Relaxed structures from a DFT study of the reaction Cl* + H* → HCl(g) (recombinative desorption) at neighbouring atoms of two dimers in one row (Ge-Cl and Ge-H) on otherwise clean Si(001)-2×1, with its top two layers of Ge

They can include metastable forms and reference structures, such as a clean host or a free molecule. Learned potentials proposed many of the starting structures, and made any amorphous part.

A slab (ClGe32H33Si80), relaxed in r2SCAN+rVV10 with the first 64 atoms held:
146
Lattice="15.3748 0 0 0 15.3748 0 0 0 22.5" pbc="T T F"
H 1.922 0.789 6
H 5.766 0.789 6
H 9.609 0.789 6
H 13.453 0.789 6
H 1.922 3.055 6
H 5.766 3.055 6
H 9.609 3.055 6
H 13.453 3.055 6
H 1.922 4.633 6
H 5.766 4.633 6
H 9.609 4.633 6
H 13.453 4.633 6
H 1.922 6.899 6
H 5.766 6.899 6
H 9.609 6.899 6
H 13.453 6.899 6
H 1.922 8.476 6
H 5.766 8.476 6
H 9.609 8.476 6
H 13.453 8.476 6
H 1.922 10.742 6
H 5.766 10.742 6
H 9.609 10.742 6
H 13.453 10.742 6
H 1.922 12.32 6
H 5.766 12.32 6
H 9.609 12.32 6
H 13.453 12.32 6
H 1.922 14.586 6
H 5.766 14.586 6
H 9.609 14.586 6
H 13.453 14.586 6
Si 1.922 1.922 6.968
Si 5.766 1.922 6.968
Si 9.609 1.922 6.968
Si 13.453 1.922 6.968
Si 1.922 5.766 6.968
Si 5.766 5.766 6.968
Si 9.609 5.766 6.968
Si 13.453 5.766 6.968
Si 1.922 9.609 6.968
Si 5.766 9.609 6.968
Si 9.609 9.609 6.968
Si 13.453 9.609 6.968
Si 1.922 13.453 6.968
Si 5.766 13.453 6.968
Si 9.609 13.453 6.968
Si 13.453 13.453 6.968
Si 0 1.922 8.327
Si 3.844 1.922 8.327
Si 7.687 1.922 8.327
Si 11.531 1.922 8.327
Si 0 5.766 8.327
Si 3.844 5.766 8.327
Si 7.687 5.766 8.327
Si 11.531 5.766 8.327
Si 0 9.609 8.327
Si 3.844 9.609 8.327
Si 7.687 9.609 8.327
Si 11.531 9.609 8.327
Si 0 13.453 8.327
Si 3.844 13.453 8.327
Si 7.687 13.453 8.327
Si 11.531 13.453 8.327
Si 3.879 0 9.688
Si 7.674 0 9.68
Si 11.566 0 9.689
Si 3.862 3.844 9.687
Si 7.656 3.844 9.693
Si 11.548 3.841 9.679
Si 15.335 3.845 9.694
Si 3.882 7.687 9.69
Si 7.67 7.687 9.677
Si 11.568 7.687 9.685
Si 15.36 7.69 9.688
Si 3.859 11.531 9.685
Si 7.643 11.53 9.671
Si 11.556 11.532 9.672
Si 15.346 11.531 9.683
Si 15.353 15.372 9.689
Si 9.597 11.517 10.932
Si 1.93 -0.001 10.981
Si 1.912 3.847 10.983
Si 9.61 3.848 10.982
Si 1.934 7.689 10.984
Si 9.617 7.692 10.965
Si 1.913 11.529 10.985
Si 9.619 15.361 10.979
Si 5.788 0.003 11.108
Si 13.423 3.848 11.119
Si 5.754 3.852 11.121
Si 5.788 7.69 11.113
Si 13.465 7.697 11.114
Si 5.753 11.526 11.108
Si 13.446 11.529 11.099
Si 13.459 15.36 11.124
Si 1.921 1.922 12.308
Si 9.611 1.915 12.304
Si 1.92 5.768 12.317
Si 9.59 5.775 12.295
Si 1.926 9.609 12.321
Si 9.618 9.619 12.265
Si 9.633 13.419 12.264
Si 1.923 13.454 12.313
Si 5.765 1.922 12.503
Si 13.454 1.917 12.504
Si 5.776 5.774 12.517
Si 13.438 5.778 12.507
Si 5.775 9.612 12.507
Si 13.434 9.621 12.514
Si 13.433 13.431 12.521
Si 5.759 13.451 12.491
Ge 3.787 1.792 13.848
Ge 11.467 1.762 13.85
Ge 0.056 2.053 13.849
Ge 0.046 5.636 13.847
Ge 7.777 5.72 13.839
Ge 11.444 6.019 13.827
Ge 7.799 9.643 13.783
Ge 0.046 9.745 13.847
Ge 11.419 9.702 13.806
Ge 0.05 13.306 13.85
Ge 11.421 13.28 13.822
Ge 7.776 13.375 13.78
Ge 7.75 2.082 13.855
Ge 3.793 5.914 13.856
Ge 3.8 9.471 13.857
Ge 3.791 13.587 13.85
Ge 8.754 0.026 14.709
Ge 2.871 3.855 14.684
Ge 10.462 3.888 14.696
Ge 0.971 7.691 14.688
Ge 2.876 11.527 14.691
Ge 0.97 15.365 14.683
Ge 8.532 7.699 15.11
Ge 8.523 11.515 15.213
Ge 3.338 0.002 15.538
Ge 0.503 3.846 15.536
Ge 0.508 11.525 15.545
Ge 8.138 3.9 15.562
Ge 3.34 7.692 15.557
Ge 11.013 7.809 15.626
Ge 11.014 11.497 15.65
Ge 11.072 15.258 15.559
H 7.643 11.539 16.477
Cl 7.36 7.742 16.976

A slab (ClGe32H33Si80), relaxed in r2SCAN+rVV10 with the first 64 atoms held:
146
Lattice="15.3748 0 0 0 15.3748 0 0 0 25" pbc="T T F"
H 1.922 0.789 6
H 5.766 0.789 6
H 9.609 0.789 6
H 13.453 0.789 6
H 1.922 3.055 6
H 5.766 3.055 6
H 9.609 3.055 6
H 13.453 3.055 6
H 1.922 4.633 6
H 5.766 4.633 6
H 9.609 4.633 6
H 13.453 4.633 6
H 1.922 6.899 6
H 5.766 6.899 6
H 9.609 6.899 6
H 13.453 6.899 6
H 1.922 8.476 6
H 5.766 8.476 6
H 9.609 8.476 6
H 13.453 8.476 6
H 1.922 10.742 6
H 5.766 10.742 6
H 9.609 10.742 6
H 13.453 10.742 6
H 1.922 12.32 6
H 5.766 12.32 6
H 9.609 12.32 6
H 13.453 12.32 6
H 1.922 14.586 6
H 5.766 14.586 6
H 9.609 14.586 6
H 13.453 14.586 6
Si 1.922 1.922 6.968
Si 5.766 1.922 6.968
Si 9.609 1.922 6.968
Si 13.453 1.922 6.968
Si 1.922 5.766 6.968
Si 5.766 5.766 6.968
Si 9.609 5.766 6.968
Si 13.453 5.766 6.968
Si 1.922 9.609 6.968
Si 5.766 9.609 6.968
Si 9.609 9.609 6.968
Si 13.453 9.609 6.968
Si 1.922 13.453 6.968
Si 5.766 13.453 6.968
Si 9.609 13.453 6.968
Si 13.453 13.453 6.968
Si 0 1.922 8.327
Si 3.844 1.922 8.327
Si 7.687 1.922 8.327
Si 11.531 1.922 8.327
Si 0 5.766 8.327
Si 3.844 5.766 8.327
Si 7.687 5.766 8.327
Si 11.531 5.766 8.327
Si 0 9.609 8.327
Si 3.844 9.609 8.327
Si 7.687 9.609 8.327
Si 11.531 9.609 8.327
Si 0 13.453 8.327
Si 3.844 13.453 8.327
Si 7.687 13.453 8.327
Si 11.531 13.453 8.327
Si 3.879 0 9.689
Si 7.674 0 9.68
Si 11.567 0.001 9.689
Si 3.862 3.844 9.687
Si 7.655 3.844 9.693
Si 11.547 3.841 9.68
Si 15.335 3.845 9.694
Si 3.882 7.687 9.691
Si 7.67 7.687 9.677
Si 11.568 7.687 9.685
Si 15.36 7.69 9.687
Si 3.859 11.531 9.685
Si 7.643 11.53 9.672
Si 11.557 11.532 9.672
Si 15.345 11.531 9.684
Si 15.353 15.372 9.689
Si 9.598 11.516 10.932
Si 1.93 -0.001 10.981
Si 1.913 3.848 10.982
Si 9.61 3.847 10.982
Si 1.935 7.69 10.984
Si 9.617 7.692 10.965
Si 1.913 11.53 10.985
Si 9.619 15.361 10.979
Si 5.788 0.003 11.108
Si 13.423 3.848 11.119
Si 5.754 3.852 11.121
Si 5.788 7.69 11.113
Si 13.465 7.697 11.114
Si 5.753 11.527 11.108
Si 13.446 11.528 11.1
Si 13.459 15.36 11.124
Si 1.92 1.923 12.306
Si 9.612 1.914 12.305
Si 1.919 5.768 12.316
Si 9.59 5.775 12.295
Si 1.925 9.61 12.32
Si 9.619 9.618 12.266
Si 9.634 13.418 12.262
Si 1.922 13.454 12.315
Si 5.765 1.922 12.503
Si 13.454 1.917 12.504
Si 5.775 5.774 12.517
Si 13.438 5.778 12.507
Si 5.775 9.613 12.508
Si 13.434 9.62 12.515
Si 13.432 13.431 12.521
Si 5.76 13.452 12.491
Ge 3.785 1.792 13.847
Ge 0.056 2.053 13.847
Ge 0.045 5.636 13.848
Ge 7.777 5.721 13.839
Ge 11.444 6.018 13.827
Ge 7.799 9.645 13.784
Ge 0.046 9.745 13.847
Ge 11.42 9.696 13.808
Ge 11.421 13.283 13.822
Ge 7.778 13.377 13.777
Ge 11.467 1.762 13.851
Ge 7.749 2.084 13.857
Ge 3.792 5.914 13.856
Ge 3.8 9.472 13.855
Ge 0.049 13.305 13.851
Ge 3.792 13.587 13.851
Ge 8.755 0.029 14.706
Ge 2.87 3.855 14.682
Ge 10.463 3.888 14.697
Ge 0.971 7.691 14.688
Ge 2.878 11.527 14.692
Ge 0.969 15.364 14.683
Ge 8.532 7.699 15.11
Ge 8.524 11.518 15.211
Ge 3.338 0.003 15.538
Ge 0.502 3.845 15.535
Ge 0.508 11.524 15.545
Ge 8.139 3.902 15.562
Ge 3.339 7.693 15.555
Ge 11.013 7.806 15.625
Ge 11.016 11.5 15.646
Ge 11.072 15.258 15.559
H 7.645 11.541 16.476
Cl 7.359 7.74 16.975

A slab (ClGe32H35Si80), relaxed in r2SCAN+rVV10 with the first 64 atoms held:
148
Lattice="15.3748 0 0 0 15.3748 0 0 0 25" pbc="T T F"
H 1.922 0.789 6
H 5.766 0.789 6
H 9.609 0.789 6
H 13.453 0.789 6
H 1.922 3.055 6
H 5.766 3.055 6
H 9.609 3.055 6
H 13.453 3.055 6
H 1.922 4.633 6
H 5.766 4.633 6
H 9.609 4.633 6
H 13.453 4.633 6
H 1.922 6.899 6
H 5.766 6.899 6
H 9.609 6.899 6
H 13.453 6.899 6
H 1.922 8.476 6
H 5.766 8.476 6
H 9.609 8.476 6
H 13.453 8.476 6
H 1.922 10.742 6
H 5.766 10.742 6
H 9.609 10.742 6
H 13.453 10.742 6
H 1.922 12.32 6
H 5.766 12.32 6
H 9.609 12.32 6
H 13.453 12.32 6
H 1.922 14.586 6
H 5.766 14.586 6
H 9.609 14.586 6
H 13.453 14.586 6
Si 1.922 1.922 6.968
Si 5.766 1.922 6.968
Si 9.609 1.922 6.968
Si 13.453 1.922 6.968
Si 1.922 5.766 6.968
Si 5.766 5.766 6.968
Si 9.609 5.766 6.968
Si 13.453 5.766 6.968
Si 1.922 9.609 6.968
Si 5.766 9.609 6.968
Si 9.609 9.609 6.968
Si 13.453 9.609 6.968
Si 1.922 13.453 6.968
Si 5.766 13.453 6.968
Si 9.609 13.453 6.968
Si 13.453 13.453 6.968
Si 0 1.922 8.327
Si 3.844 1.922 8.327
Si 7.687 1.922 8.327
Si 11.531 1.922 8.327
Si 0 5.766 8.327
Si 3.844 5.766 8.327
Si 7.687 5.766 8.327
Si 11.531 5.766 8.327
Si 0 9.609 8.327
Si 3.844 9.609 8.327
Si 7.687 9.609 8.327
Si 11.531 9.609 8.327
Si 0 13.453 8.327
Si 3.844 13.453 8.327
Si 7.687 13.453 8.327
Si 11.531 13.453 8.327
Si 3.878 0.001 9.686
Si 7.675 0.003 9.68
Si 11.568 0.002 9.689
Si 15.356 0 9.685
Si 3.86 3.843 9.683
Si 7.651 3.842 9.688
Si 11.545 3.841 9.68
Si 15.341 3.842 9.685
Si 3.881 7.687 9.688
Si 7.668 7.687 9.678
Si 11.564 7.687 9.686
Si 15.359 7.688 9.684
Si 3.857 11.532 9.682
Si 7.654 11.531 9.684
Si 11.552 11.532 9.677
Si 15.338 11.532 9.688
Si 1.931 0 10.978
Si 9.618 0.003 10.98
Si 1.913 3.845 10.98
Si 9.601 3.84 10.979
Si 1.933 7.687 10.981
Si 9.613 7.688 10.972
Si 1.911 11.531 10.981
Si 9.606 11.53 10.968
Si 5.784 0.006 11.102
Si 5.748 3.846 11.113
Si 13.436 3.836 11.101
Si 5.784 7.683 11.111
Si 13.465 7.69 11.108
Si 5.75 11.532 11.104
Si 13.436 11.537 11.11
Si 13.468 15.37 11.117
Si 1.922 1.922 12.307
Si 9.609 1.922 12.323
Si 1.925 5.765 12.313
Si 9.582 5.763 12.29
Si 1.924 9.609 12.312
Si 9.614 9.61 12.285
Si 1.921 13.454 12.311
Si 9.641 13.452 12.287
Si 5.767 1.921 12.495
Si 13.454 1.922 12.496
Si 5.774 5.763 12.503
Si 13.47 5.758 12.478
Si 5.756 9.614 12.488
Si 13.457 9.61 12.492
Si 5.753 13.458 12.481
Si 13.437 13.453 12.51
Ge 3.79 1.791 13.842
Ge 0.055 2.053 13.844
Ge 0.055 5.626 13.848
Ge 7.763 5.639 13.833
Ge 11.473 5.778 13.787
Ge 3.797 5.908 13.848
Ge 3.792 9.474 13.849
Ge 7.761 9.641 13.782
Ge 11.456 9.614 13.798
Ge 0.053 9.742 13.844
Ge 0.048 13.314 13.843
Ge 7.755 13.432 13.784
Ge 11.444 13.546 13.842
Ge 3.79 13.593 13.847
Ge 11.484 1.778 13.862
Ge 7.734 2.072 13.864
Ge 8.717 0.053 14.715
Ge 10.497 3.791 14.723
Ge 2.877 3.85 14.682
Ge 0.974 7.686 14.68
Ge 2.875 11.533 14.681
Ge 0.97 15.369 14.681
Ge 8.358 7.659 15.024
Ge 10.839 7.689 15.12
Ge 8.408 11.535 15.134
Ge 10.884 11.56 15.105
Ge 3.339 0.006 15.535
Ge 0.509 3.838 15.535
Ge 3.342 7.689 15.545
Ge 0.507 11.53 15.533
Ge 11.084 15.346 15.533
Ge 8.129 3.868 15.555
H 11.403 7.662 16.545
H 11.447 11.528 16.533
H 7.778 11.556 16.531
Cl 7.525 7.714 17.049

A slab (ClGe32H33Si80), relaxed in r2SCAN+rVV10 with the first 64 atoms held:
146
Lattice="15.3748 0 0 0 15.3748 0 0 0 25" pbc="T T F"
H 1.922 0.789 6
H 5.766 0.789 6
H 9.609 0.789 6
H 13.453 0.789 6
H 1.922 3.055 6
H 5.766 3.055 6
H 9.609 3.055 6
H 13.453 3.055 6
H 1.922 4.633 6
H 5.766 4.633 6
H 9.609 4.633 6
H 13.453 4.633 6
H 1.922 6.899 6
H 5.766 6.899 6
H 9.609 6.899 6
H 13.453 6.899 6
H 1.922 8.476 6
H 5.766 8.476 6
H 9.609 8.476 6
H 13.453 8.476 6
H 1.922 10.742 6
H 5.766 10.742 6
H 9.609 10.742 6
H 13.453 10.742 6
H 1.922 12.32 6
H 5.766 12.32 6
H 9.609 12.32 6
H 13.453 12.32 6
H 1.922 14.586 6
H 5.766 14.586 6
H 9.609 14.586 6
H 13.453 14.586 6
Si 1.922 1.922 6.968
Si 5.766 1.922 6.968
Si 9.609 1.922 6.968
Si 13.453 1.922 6.968
Si 1.922 5.766 6.968
Si 5.766 5.766 6.968
Si 9.609 5.766 6.968
Si 13.453 5.766 6.968
Si 1.922 9.609 6.968
Si 5.766 9.609 6.968
Si 9.609 9.609 6.968
Si 13.453 9.609 6.968
Si 1.922 13.453 6.968
Si 5.766 13.453 6.968
Si 9.609 13.453 6.968
Si 13.453 13.453 6.968
Si 0 1.922 8.327
Si 3.844 1.922 8.327
Si 7.687 1.922 8.327
Si 11.531 1.922 8.327
Si 0 5.766 8.327
Si 3.844 5.766 8.327
Si 7.687 5.766 8.327
Si 11.531 5.766 8.327
Si 0 9.609 8.327
Si 3.844 9.609 8.327
Si 7.687 9.609 8.327
Si 11.531 9.609 8.327
Si 0 13.453 8.327
Si 3.844 13.453 8.327
Si 7.687 13.453 8.327
Si 11.531 13.453 8.327
Si 3.874 0.002 9.681
Si 7.67 -0.001 9.68
Si 11.57 0.001 9.686
Si 15.361 0.002 9.677
Si 3.857 3.844 9.684
Si 7.65 3.843 9.691
Si 11.542 3.84 9.682
Si 15.334 3.844 9.689
Si 3.882 7.685 9.685
Si 7.677 7.69 9.688
Si 11.573 7.688 9.687
Si 15.366 7.685 9.681
Si 3.857 11.531 9.68
Si 7.653 11.531 9.687
Si 11.551 11.532 9.678
Si 15.338 11.53 9.688
Si 1.929 0.002 10.977
Si 9.62 0.005 10.975
Si 1.908 3.847 10.981
Si 9.599 3.846 10.984
Si 1.937 7.685 10.98
Si 9.631 7.681 10.986
Si 1.912 11.529 10.98
Si 9.607 11.518 10.974
Si 5.775 0.012 11.096
Si 13.476 0.009 11.102
Si 13.428 3.846 11.11
Si 5.744 3.854 11.113
Si 5.781 7.678 11.107
Si 13.479 7.676 11.103
Si 5.747 11.526 11.105
Si 13.433 11.526 11.109
Si 1.915 1.922 12.307
Si 9.602 1.918 12.317
Si 1.923 5.766 12.317
Si 9.59 5.76 12.314
Si 1.922 9.608 12.311
Si 9.598 9.613 12.314
Si 9.61 13.445 12.286
Si 1.917 13.453 12.305
Si 5.753 1.926 12.488
Si 13.446 1.925 12.494
Si 5.779 5.768 12.512
Si 13.435 5.762 12.5
Si 5.743 9.604 12.484
Si 13.457 9.595 12.483
Si 5.726 13.463 12.466
Si 13.468 13.461 12.476
Ge 3.782 1.795 13.841
Ge 0.046 2.058 13.844
Ge 7.717 2.104 13.849
Ge 0.043 5.63 13.841
Ge 7.767 5.682 13.841
Ge 11.458 5.918 13.849
Ge 11.49 9.387 13.837
Ge 7.732 9.561 13.795
Ge 0.05 9.732 13.838
Ge 0.053 13.318 13.843
Ge 7.714 13.46 13.78
Ge 3.777 13.594 13.849
Ge 11.49 13.628 13.814
Ge 11.47 1.816 13.852
Ge 3.798 5.912 13.851
Ge 3.786 9.467 13.853
Ge 0.966 0.003 14.682
Ge 8.677 0.083 14.706
Ge 2.873 3.857 14.681
Ge 10.519 3.868 14.687
Ge 0.973 7.679 14.683
Ge 2.869 11.528 14.679
Ge 10.773 11.511 14.651
Ge 8.476 7.648 15.083
Ge 8.334 11.518 15.07
Ge 3.335 0.01 15.536
Ge 11.049 0.013 15.537
Ge 0.504 3.846 15.531
Ge 8.153 3.887 15.536
Ge 0.498 11.524 15.527
Ge 3.341 7.687 15.554
Ge 10.994 7.666 15.573
H 7.951 11.562 16.551
Cl 7.364 7.706 16.988
